Relaxed surfaces of Pt7CuSn8Te8 (P1)

Miller indices refer to the conventional cell with roughly a = 9.2 Å, b = 9.2 Å, c = 9.2 Å, alpha = 60.0°, beta = 59.8°, gamma = 60.1°. A slab's termination, or an adsorbate's site, needn't be the most stable one. Unless it was free, the lattice is the bulk crystal's, which may come from another functional.

A (101) slab (2 Cu, 14 Pt, 16 Sn and 16 Te atoms), relaxed in RPBE with the first 24 atoms held:
48
Lattice="9.3879 0 0 0.0051 9.3958 0 0 0 25.9265" pbc="T T F"
Sn 8.254 2.366 10.42
Sn 7.058 5.86 10.438
Sn 3.578 7.068 10.425
Sn 2.377 1.133 10.454
Pt 0.021 0.042 11.253
Pt 4.698 0.005 11.263
Pt 4.714 4.745 11.275
Pt 9.378 4.698 11.266
Te 5.875 2.371 12.111
Te 2.36 3.557 12.109
Te 1.178 7.063 12.101
Te 7.066 8.265 12.123
Te 3.524 0.013 13.814
Te 0.016 1.204 13.803
Te 8.195 4.738 13.813
Te 4.72 5.933 13.808
Cu 7.059 7.078 14.601
Pt 2.377 2.394 14.657
Pt 7.045 2.37 14.655
Pt 2.333 7.054 14.655
Sn 5.932 0.051 15.507
Sn 4.715 3.527 15.485
Sn 1.229 4.718 15.484
Sn 0.029 8.223 15.528
Te 9.148 1.543 7.138
Te 7.893 4.939 7.136
Te 4.469 6.245 7.117
Te 3.146 0.306 7.239
Cu 2.051 2.527 8.103
Pt 6.873 2.595 8.122
Pt 6.821 7.218 8.121
Pt 2.203 7.3 8.123
Sn 5.722 0.211 8.743
Sn 4.524 3.77 8.742
Sn 1.001 4.942 8.736
Sn 9.202 8.415 8.726
Sn 2.187 1.366 17.199
Sn 8.099 2.581 17.187
Sn 3.375 7.287 17.188
Sn 6.876 6.08 17.268
Pt 9.19 0.198 17.814
Pt 4.57 0.276 17.8
Pt 4.49 4.901 17.781
Pt 9.274 4.993 17.781
Te 5.586 2.637 18.763
Te 2.143 3.898 18.755
Te 0.895 7.329 18.809
Te 6.844 8.599 18.795

A (101) slab (2 Cu, 14 Pt, 16 Sn and 16 Te atoms), relaxed in RPBE with the first 24 atoms held:
48
Lattice="9.3879 0 0 0.0051 9.3958 0 0 0 25.9265" pbc="T T F"
Te 9.148 1.543 5.888
Te 7.893 4.939 5.886
Te 4.469 6.245 5.867
Te 3.146 0.306 5.989
Cu 2.051 2.527 6.853
Pt 6.873 2.595 6.872
Pt 6.821 7.218 6.871
Pt 2.203 7.3 6.873
Sn 5.722 0.211 7.493
Sn 4.524 3.77 7.492
Sn 1.001 4.942 7.486
Sn 9.202 8.415 7.476
Sn 2.377 1.133 9.204
Sn 8.254 2.366 9.17
Sn 7.058 5.86 9.188
Sn 3.578 7.068 9.175
Pt 0.021 0.042 10.003
Pt 4.698 0.005 10.013
Pt 4.714 4.745 10.025
Pt 9.378 4.698 10.016
Te 5.875 2.371 10.861
Te 2.36 3.557 10.859
Te 1.178 7.063 10.851
Te 7.066 8.265 10.873
Te 3.563 0.002 12.592
Te 0.045 1.178 12.569
Te 8.241 4.728 12.572
Te 4.742 5.91 12.577
Cu 7.073 7.04 13.336
Pt 2.381 2.36 13.42
Pt 7.102 2.375 13.408
Pt 2.382 7.074 13.419
Sn 6.048 0.001 14.236
Sn 4.76 3.43 14.195
Sn 1.336 4.706 14.184
Sn 0.052 8.123 14.269
Sn 8.169 2.559 15.93
Sn 3.437 7.27 15.944
Sn 2.224 1.324 15.955
Sn 6.919 6.025 16.008
Pt 9.232 0.161 16.544
Pt 4.626 0.254 16.523
Pt 4.533 4.862 16.491
Pt 9.337 4.967 16.492
Te 5.636 2.611 17.482
Te 2.195 3.873 17.483
Te 0.941 7.297 17.54
Te 6.888 8.562 17.514

A (101) slab with O added as an adsorbate (2 Cu, 1 O, 14 Pt, 16 Sn and 16 Te atoms), relaxed in RPBE with the first 24 atoms held:
49
Lattice="9.3879 0 0 0.0051 9.3958 0 0 0 25.9265" pbc="T T F"
Te 5.586 2.637 5.914
Te 2.143 3.898 5.922
Te 0.895 7.329 5.868
Te 6.844 8.599 5.882
Pt 9.19 0.198 6.863
Pt 4.57 0.276 6.876
Pt 4.49 4.901 6.896
Pt 9.274 4.993 6.896
Sn 6.876 6.08 7.408
Sn 2.187 1.366 7.477
Sn 8.099 2.581 7.489
Sn 3.375 7.287 7.488
Sn 0.029 8.223 9.148
Sn 5.932 0.051 9.17
Sn 4.715 3.527 9.192
Sn 1.229 4.718 9.192
Pt 2.377 2.394 10.019
Pt 7.045 2.37 10.021
Pt 2.333 7.054 10.021
Cu 7.059 7.078 10.076
Te 3.524 0.013 10.863
Te 0.016 1.204 10.873
Te 8.195 4.738 10.863
Te 4.72 5.933 10.869
Te 7.036 8.29 12.544
Te 5.864 2.366 12.592
Te 2.354 3.488 12.634
Te 1.154 7.062 12.569
Pt 4.69 0.011 13.431
Pt 0.003 4.704 13.403
Pt 4.691 4.738 13.391
Pt 9.359 0.017 13.458
Sn 7.066 5.842 14.141
Sn 3.612 7.052 14.202
Sn 2.353 0.977 14.257
Sn 8.277 2.355 14.262
Sn 1.044 5.074 15.846
Sn 4.615 3.871 15.927
Sn 5.712 0.081 15.971
Sn 9.22 8.335 15.98
O 2.493 3.585 16.202
Pt 6.88 7.068 16.531
Pt 6.837 2.462 16.592
Pt 2.286 7.292 16.559
Cu 1.702 1.92 16.787
Te 8.003 4.794 17.524
Te 4.551 6.202 17.622
Te 3.246 0.124 17.651
Te 8.846 1.2 17.801

A (101) slab (2 Cu, 14 Pt, 16 Sn and 16 Te atoms), relaxed in RPBE with the first 24 atoms held:
48
Lattice="9.3879 0 0 0.0051 9.3958 0 0 0 25.9265" pbc="T T F"
Te 5.586 2.637 5.914
Te 2.143 3.898 5.922
Te 0.895 7.329 5.868
Te 6.844 8.599 5.882
Pt 9.19 0.198 6.863
Pt 4.57 0.276 6.876
Pt 4.49 4.901 6.896
Pt 9.274 4.993 6.896
Sn 6.876 6.08 7.408
Sn 2.187 1.366 7.477
Sn 8.099 2.581 7.489
Sn 3.375 7.287 7.488
Sn 0.029 8.223 9.148
Sn 5.932 0.051 9.17
Sn 4.715 3.527 9.192
Sn 1.229 4.718 9.192
Pt 2.377 2.394 10.019
Pt 7.045 2.37 10.021
Pt 2.333 7.054 10.021
Cu 7.059 7.078 10.076
Te 3.524 0.013 10.863
Te 0.016 1.204 10.873
Te 8.195 4.738 10.863
Te 4.72 5.933 10.869
Te 7.056 8.254 12.549
Te 5.869 2.372 12.586
Te 2.351 3.532 12.616
Te 1.177 7.06 12.59
Pt 4.721 0.021 13.404
Pt 9.371 0.013 13.427
Pt 0.011 4.722 13.433
Pt 4.678 4.723 13.424
Sn 2.378 1.002 14.186
Sn 8.316 2.358 14.217
Sn 7.056 5.804 14.203
Sn 3.643 7.064 14.211
Sn 5.763 0.222 15.919
Sn 4.515 3.754 15.96
Sn 1.025 4.953 15.956
Sn 9.198 8.39 15.952
Cu 2.063 2.539 16.548
Pt 6.896 2.605 16.523
Pt 6.823 7.208 16.528
Pt 2.222 7.311 16.521
Te 3.162 0.323 17.382
Te 9.165 1.548 17.499
Te 7.897 4.941 17.526
Te 4.474 6.255 17.54

A (101) slab with CO added as an adsorbate (1 C, 2 Cu, 1 O, 14 Pt, 16 Sn and 16 Te atoms), relaxed in RPBE with the first 24 atoms held:
50
Lattice="9.3879 0 0 0.0051 9.3958 0 0 0 25.9265" pbc="T T F"
Te 5.586 2.637 5.914
Te 2.143 3.898 5.922
Te 0.895 7.329 5.868
Te 6.844 8.599 5.882
Pt 9.19 0.198 6.863
Pt 4.57 0.276 6.876
Pt 4.49 4.901 6.896
Pt 9.274 4.993 6.896
Sn 6.876 6.08 7.408
Sn 2.187 1.366 7.477
Sn 8.099 2.581 7.489
Sn 3.375 7.287 7.488
Sn 0.029 8.223 9.148
Sn 5.932 0.051 9.17
Sn 4.715 3.527 9.192
Sn 1.229 4.718 9.192
Pt 2.377 2.394 10.019
Pt 7.045 2.37 10.021
Pt 2.333 7.054 10.021
Cu 7.059 7.078 10.076
Te 3.524 0.013 10.863
Te 0.016 1.204 10.873
Te 8.195 4.738 10.863
Te 4.72 5.933 10.869
Te 7.05 8.252 12.537
Te 5.84 2.38 12.587
Te 2.356 3.547 12.612
Te 1.195 7.056 12.577
Pt 9.386 0.006 13.399
Pt 0.008 4.723 13.418
Pt 4.659 4.768 13.442
Pt 4.714 9.384 13.398
Sn 2.386 1.016 14.159
Sn 8.299 2.351 14.17
Sn 7.048 5.811 14.171
Sn 3.548 7.084 14.357
Sn 5.81 0.164 15.877
Sn 9.214 8.375 15.903
Sn 4.57 3.744 15.955
Sn 1.016 4.845 15.951
Cu 2.112 2.488 16.545
Pt 6.935 2.542 16.499
Pt 6.871 7.155 16.518
Pt 2.198 7.206 16.808
Te 3.287 0.348 17.387
Te 9.205 1.487 17.487
Te 7.907 4.86 17.527
Te 4.619 6.148 17.676
C 1.438 7.069 18.58
O 1.055 6.999 19.666

A (101) slab with CO added as an adsorbate (1 C, 2 Cu, 1 O, 14 Pt, 16 Sn and 16 Te atoms), relaxed in RPBE with the first 24 atoms held:
50
Lattice="9.3879 0 0 0.0051 9.3958 0 0 0 25.9265" pbc="T T F"
Te 9.148 1.543 5.888
Te 7.893 4.939 5.886
Te 4.469 6.245 5.867
Te 3.146 0.306 5.989
Cu 2.051 2.527 6.853
Pt 6.873 2.595 6.872
Pt 6.821 7.218 6.871
Pt 2.203 7.3 6.873
Sn 5.722 0.211 7.493
Sn 4.524 3.77 7.492
Sn 1.001 4.942 7.486
Sn 9.202 8.415 7.476
Sn 2.377 1.133 9.204
Sn 8.254 2.366 9.17
Sn 7.058 5.86 9.188
Sn 3.578 7.068 9.175
Pt 0.021 0.042 10.003
Pt 4.698 0.005 10.013
Pt 4.714 4.745 10.025
Pt 9.378 4.698 10.016
Te 5.875 2.371 10.861
Te 2.36 3.557 10.859
Te 1.178 7.063 10.851
Te 7.066 8.265 10.873
Te 3.557 -0.001 12.594
Te 0.04 1.159 12.566
Te 8.229 4.735 12.554
Te 4.725 5.941 12.587
Cu 7.107 7.061 13.343
Pt 2.371 2.359 13.409
Pt 7.104 2.367 13.385
Pt 2.338 7.092 13.442
Sn 4.76 3.445 14.145
Sn 6.046 0.004 14.209
Sn 1.313 4.713 14.151
Sn 0.059 8.226 14.418
Sn 2.331 1.345 15.95
Sn 8.181 2.551 15.887
Sn 3.463 7.216 15.941
Sn 6.997 5.963 15.954
Pt 4.675 0.188 16.53
Pt 4.61 4.821 16.464
Pt 0.013 4.914 16.497
Pt 9.334 0.189 16.83
Te 5.695 2.554 17.472
Te 2.297 3.867 17.486
Te 6.864 8.416 17.527
Te 1.049 7.159 17.661
C 0.133 0.968 18.584
O 0.232 1.36 19.665
